Relaxed structures: Fm-3m HfB12(111) on Pmmn Cu3Ge(100)

2 cells of HfB12(111) on 2 of Cu3Ge(100), with [10-1] along [010]; the film is strained by +0.2% and +0.2% in the plane and +0.1% along its normal. The learned potential PET-MAD placed the film on the substrate, for up to three pairs of terminations. DFT then relaxed up to 6 Å on each side of the interface, with the rest of the substrate held and the rest of the film rigid, and the same atoms of each slab alone.

The interface (72 B, 36 Cu, 12 Ge and 6 Hf atoms), relaxed in r2SCAN+rVV10:
126
Lattice="0 5.2182 0 -9.0388 0 0 0 0 38.4" pbc="T T F"
Ge -5.293 2.613 7.365
Ge -0.773 2.613 7.365
Cu -5.272 0.004 7.498
Cu -0.752 0.004 7.498
Cu -7.527 1.326 7.511
Cu -3.007 1.326 7.511
Cu -7.529 3.897 7.512
Cu -3.01 3.897 7.512
Ge -8.24 0.003 9.532
Ge -3.721 0.003 9.532
Cu -6.022 1.333 9.565
Cu -1.502 1.333 9.565
Cu -8.327 2.611 9.575
Cu -3.807 2.611 9.575
Cu -6.021 3.891 9.563
Cu -1.502 3.891 9.563
Cu -5.252 0 11.616
Cu -0.733 0 11.616
Cu -7.518 1.298 11.619
Cu -2.998 1.298 11.619
Ge -5.298 2.609 11.648
Ge -0.779 2.609 11.648
Cu -7.519 3.921 11.618
Cu -2.999 3.921 11.618
Ge -8.231 0 13.697
Ge -3.71 0.001 13.688
Cu -6.035 1.313 13.686
Cu -1.513 1.31 13.708
Cu -8.294 2.609 13.714
Cu -3.765 2.61 13.733
Cu -6.034 3.904 13.684
Cu -1.513 3.91 13.707
Cu -5.279 -0.001 15.743
Cu -0.725 0 15.778
Cu -7.501 1.296 15.773
Cu -2.987 1.297 15.8
Ge -5.317 2.608 15.773
Ge -0.786 2.609 15.794
Cu -7.501 3.921 15.771
Cu -2.988 3.917 15.799
Ge -8.249 5.217 17.844
Ge -3.837 5.216 17.789
Cu -6 1.29 17.872
Cu -1.492 1.349 17.874
Cu -8.316 2.609 17.871
Cu -6.001 3.927 17.87
Cu -1.492 3.87 17.872
Cu -3.748 2.607 18.039
B -1.261 0.001 19.542
B -2.748 0.878 19.537
B -5.788 2.61 19.531
B -2.743 4.332 19.537
B -7.295 1.74 19.553
B -7.295 3.474 19.555
Hf -0.79 2.606 20.43
Hf -5.323 5.213 20.447
B -0.292 0 20.906
B -7.802 0.883 20.9
B -3.282 1.722 20.893
B -4.813 2.608 20.898
B -3.279 3.49 20.891
B -7.803 4.333 20.902
B -3.802 0.836 22.348
B -3.803 4.38 22.345
B -6.787 0.888 22.361
B -0.81 0.886 22.366
B -5.333 1.725 22.366
B -2.266 1.72 22.358
B -8.319 1.771 22.355
B -8.319 3.447 22.357
B -5.331 3.492 22.367
B -2.266 3.497 22.357
B -6.787 4.332 22.364
B -0.811 4.332 22.366
B -7.299 0.002 23.808
B -8.826 0.888 23.807
B -4.304 1.721 23.804
B -2.775 2.611 23.803
B -4.302 3.498 23.804
B -8.829 4.333 23.807
Hf -2.282 0.002 24.487
Hf -6.801 2.611 24.487
B -6.319 0 25.168
B -4.787 0.888 25.169
B -0.265 1.726 25.17
B -1.799 2.609 25.168
B -0.267 3.498 25.169
B -4.784 4.335 25.17
B -0.775 0.84 26.616
B -6.828 0.886 26.614
B -3.761 0.887 26.612
B -8.279 1.726 26.613
B -2.31 1.723 26.611
B -5.292 1.773 26.618
B -5.295 3.449 26.616
B -8.28 3.496 26.612
B -2.309 3.495 26.614
B -6.83 4.332 26.611
B -3.76 4.335 26.613
B -0.773 4.382 26.618
B -1.281 1.733 28.038
B -5.8 4.342 28.038
B -4.272 0.014 28.077
B -5.803 0.894 28.081
B -8.791 2.623 28.077
B -1.284 3.503 28.081
Hf -3.802 2.585 28.606
Hf -8.322 5.194 28.606
B -1.784 0.854 29.354
B -6.304 3.463 29.354
B -3.318 0.065 29.487
B -6.242 1.738 29.492
B -7.838 2.674 29.487
B -1.723 4.347 29.492
B -0.862 0.459 30.745
B -5.382 3.067 30.745
B -6.986 0.575 30.806
B -8.447 1.43 30.795
B -2.585 1.449 30.753
B -2.467 3.184 30.806
B -3.928 4.039 30.795
B -7.104 4.058 30.753
B -3.989 0.527 31.108
B -5.478 1.394 31.106
B -8.509 3.136 31.108
B -0.958 4.003 31.106

The strained slab of Fm-3m HfB12(111) alone (72 B and 6 Hf atoms), relaxed in r2SCAN+rVV10:
78
Lattice="0 5.2182 0 -9.0388 0 0 0 0 25.6" pbc="T T F"
B -2.747 0.794 7.08
B -7.263 1.793 7.08
B -5.878 2.603 7.074
B -7.267 3.402 7.08
B -2.744 4.404 7.08
B -1.358 5.212 7.074
Hf -5.32 0 7.857
Hf -0.8 2.607 7.857
B -7.814 0.858 8.322
B -3.297 1.732 8.32
B -4.8 2.602 8.323
B -3.295 3.468 8.322
B -7.817 4.34 8.32
B -0.281 5.211 8.324
B -3.807 0.836 9.772
B -6.791 0.881 9.779
B -0.814 0.882 9.78
B -5.335 1.718 9.781
B -2.273 1.723 9.779
B -8.327 1.763 9.77
B -8.326 3.445 9.772
B -5.334 3.491 9.78
B -2.272 3.49 9.779
B -6.793 4.332 9.778
B -0.816 4.327 9.781
B -3.808 4.372 9.771
B -8.835 0.885 11.227
B -4.318 1.717 11.229
B -2.786 2.607 11.23
B -4.316 3.495 11.227
B -8.837 4.326 11.229
B -7.305 5.216 11.23
Hf -6.815 2.607 11.91
Hf -2.295 5.216 11.91
B -4.8 0.884 12.592
B -0.278 1.722 12.593
B -1.813 2.605 12.591
B -0.28 3.494 12.592
B -4.797 4.331 12.593
B -6.332 5.214 12.591
B -0.788 0.836 14.039
B -6.842 0.882 14.037
B -3.774 0.883 14.035
B -8.293 1.722 14.036
B -2.323 1.719 14.034
B -5.305 1.769 14.041
B -5.308 3.445 14.039
B -8.293 3.492 14.035
B -2.322 3.491 14.037
B -6.843 4.328 14.034
B -3.773 4.331 14.036
B -0.786 4.378 14.041
B -4.285 0.01 15.5
B -5.816 0.89 15.503
B -1.294 1.729 15.461
B -8.804 2.619 15.5
B -1.297 3.499 15.503
B -5.814 4.338 15.461
Hf -3.816 2.581 16.028
Hf -8.335 5.19 16.028
B -1.798 0.85 16.777
B -6.317 3.459 16.777
B -3.332 0.06 16.91
B -6.255 1.734 16.915
B -7.851 2.67 16.91
B -1.736 4.343 16.915
B -0.875 0.455 18.168
B -6.999 0.571 18.229
B -8.461 1.426 18.218
B -2.598 1.445 18.176
B -5.395 3.063 18.168
B -2.48 3.18 18.229
B -3.941 4.035 18.218
B -7.117 4.054 18.176
B -4.003 0.523 18.531
B -5.491 1.39 18.529
B -8.522 3.132 18.531
B -0.972 3.999 18.529

The interface (72 B, 36 Cu, 12 Ge and 6 Hf atoms), relaxed in r2SCAN+rVV10:
126
Lattice="0 5.2182 0 -9.0388 0 0 0 0 38.4" pbc="T T F"
Ge -5.293 2.613 7.444
Ge -0.773 2.613 7.444
Cu -5.272 0.004 7.578
Cu -0.752 0.004 7.578
Cu -7.527 1.326 7.59
Cu -3.007 1.326 7.59
Cu -7.529 3.897 7.591
Cu -3.01 3.897 7.591
Ge -8.24 0.003 9.611
Ge -3.721 0.003 9.611
Cu -6.022 1.333 9.645
Cu -1.502 1.333 9.645
Cu -6.021 3.891 9.643
Cu -1.502 3.891 9.643
Cu -8.327 2.611 9.655
Cu -3.807 2.611 9.655
Cu -5.252 0 11.695
Cu -0.733 0 11.695
Cu -7.518 1.298 11.698
Cu -2.998 1.298 11.698
Ge -5.298 2.609 11.727
Ge -0.779 2.609 11.727
Cu -7.519 3.921 11.698
Cu -2.999 3.921 11.698
Ge -8.249 0.002 13.781
Cu -6.042 1.299 13.777
Cu -1.524 1.322 13.784
Cu -8.295 2.591 13.797
Cu -3.775 2.626 13.797
Cu -6.044 3.896 13.784
Cu -1.523 3.918 13.777
Ge -3.73 5.215 13.781
Cu -3.012 1.313 15.841
Ge -5.335 2.579 15.85
Ge -0.815 2.637 15.85
Cu -7.532 3.903 15.842
Cu -0.768 0.007 15.852
Cu -7.461 1.3 15.899
Cu -2.941 3.916 15.899
Cu -5.287 5.209 15.853
Ge -3.747 0.044 17.848
Ge -8.266 5.17 17.847
Cu -1.541 1.339 17.864
Cu -8.329 2.605 17.86
Cu -3.809 2.61 17.86
Cu -6.06 3.875 17.863
Cu -6.092 1.301 18.421
Cu -1.573 3.912 18.421
B -1.536 0.445 19.836
B -7.609 2.165 19.845
B -4.593 2.204 19.824
B -1.541 2.165 19.835
B -6.059 3.047 19.835
B -3.089 3.049 19.845
B -0.075 3.008 19.824
B -6.057 4.768 19.836
B -4.614 0.424 19.853
B -7.581 0.473 19.88
B -3.062 4.742 19.881
B -0.094 4.788 19.853
B -2.55 0.434 21.299
B -4.073 1.312 21.285
B -2.554 2.185 21.294
B -7.072 3.029 21.294
B -8.592 3.9 21.285
B -7.071 4.78 21.299
Hf -0.06 1.302 21.746
Hf -4.579 3.91 21.746
B -5.055 1.297 22.65
B -0.535 3.914 22.65
B -6.588 0.42 22.655
B -6.58 2.187 22.655
B -2.064 3.027 22.655
B -2.065 4.795 22.654
B -7.611 0.416 24.097
B -4.542 0.414 24.095
B -1.56 0.464 24.102
B -1.557 2.14 24.1
B -7.611 2.187 24.095
B -4.543 2.186 24.098
B -3.092 3.025 24.097
B -0.022 3.023 24.095
B -6.079 3.073 24.102
B -6.077 4.749 24.1
B -3.091 4.796 24.095
B -0.024 4.795 24.098
B -5.562 0.418 25.543
B -7.097 1.299 25.542
B -5.564 2.188 25.543
B -1.043 3.027 25.543
B -2.578 3.908 25.542
B -1.045 4.797 25.543
Hf -3.064 1.302 26.226
Hf -7.583 3.911 26.226
B -0.561 0.417 26.9
B -8.066 1.301 26.898
B -0.558 2.187 26.898
B -5.08 3.026 26.9
B -3.546 3.91 26.898
B -5.078 4.796 26.898
B -7.556 0.417 28.345
B -1.578 0.414 28.349
B -4.569 0.459 28.347
B -4.57 2.141 28.346
B -7.554 2.182 28.347
B -1.58 2.185 28.345
B -6.098 3.023 28.349
B -3.036 3.026 28.345
B -0.05 3.068 28.347
B -6.099 4.794 28.345
B -3.035 4.791 28.347
B -0.051 4.75 28.346
B -8.588 0.43 29.812
B -1.053 1.303 29.814
B -8.586 2.171 29.815
B -4.069 3.039 29.812
B -5.572 3.912 29.814
B -4.066 4.78 29.815
Hf -6.072 1.304 30.171
Hf -1.552 3.913 30.171
B -3.518 0.497 31.061
B -2.135 1.305 31.062
B -3.529 2.098 31.056
B -8.037 3.106 31.061
B -6.655 3.914 31.062
B -8.048 4.707 31.056

The strained slab of Fm-3m HfB12(111) alone (72 B and 6 Hf atoms), relaxed in r2SCAN+rVV10:
78
Lattice="0 5.2182 0 -9.0388 0 0 0 0 25.6" pbc="T T F"
B -1.645 2.236 7.025
B -6.166 2.968 7.026
B -4.748 2.001 7.07
B -0.229 3.205 7.07
B -4.651 0.274 7.378
B -7.779 0.612 7.379
B -3.259 4.593 7.378
B -0.133 4.931 7.375
B -1.609 0.59 7.486
B -7.828 2.295 7.477
B -3.308 2.91 7.474
B -6.127 4.615 7.487
B -4.032 1.557 8.629
B -2.338 1.976 8.626
B -6.857 3.23 8.627
B -8.55 3.649 8.629
B -2.739 0.306 8.742
B -7.256 4.899 8.744
Hf -0.088 1.234 9.543
Hf -4.607 3.971 9.544
B -5.025 1.366 10.041
B -0.506 3.839 10.04
B -6.606 0.505 10.082
B -6.527 2.285 10.057
B -2.01 2.921 10.056
B -2.086 4.702 10.081
B -7.602 0.413 11.525
B -4.532 0.41 11.523
B -1.55 0.461 11.53
B -1.548 2.137 11.528
B -7.601 2.184 11.524
B -4.534 2.183 11.526
B -3.083 3.022 11.525
B -0.013 3.019 11.523
B -6.07 3.07 11.53
B -6.067 4.746 11.528
B -3.082 4.793 11.524
B -0.014 4.792 11.526
B -5.553 0.414 12.972
B -7.088 1.296 12.97
B -5.555 2.185 12.971
B -1.034 3.023 12.972
B -2.569 3.905 12.97
B -1.035 4.794 12.971
Hf -3.054 1.299 13.654
Hf -7.574 3.908 13.654
B -0.552 0.414 14.329
B -8.056 1.298 14.327
B -0.549 2.184 14.326
B -5.071 3.023 14.329
B -3.537 3.907 14.327
B -5.069 4.793 14.326
B -7.546 0.414 15.773
B -1.569 0.411 15.777
B -4.56 0.456 15.776
B -4.561 2.138 15.774
B -7.545 2.179 15.776
B -1.57 2.181 15.774
B -6.088 3.02 15.777
B -3.027 3.023 15.773
B -0.041 3.065 15.776
B -0.041 4.747 15.774
B -6.09 4.79 15.774
B -3.026 4.788 15.776
B -8.579 0.427 17.241
B -1.044 1.3 17.242
B -8.576 2.167 17.243
B -4.059 3.036 17.241
B -5.563 3.909 17.242
B -4.057 4.776 17.243
Hf -6.062 1.3 17.599
Hf -1.543 3.909 17.599
B -3.509 0.494 18.489
B -2.126 1.301 18.491
B -3.519 2.095 18.484
B -8.028 3.103 18.489
B -6.645 3.91 18.491
B -8.038 4.704 18.484
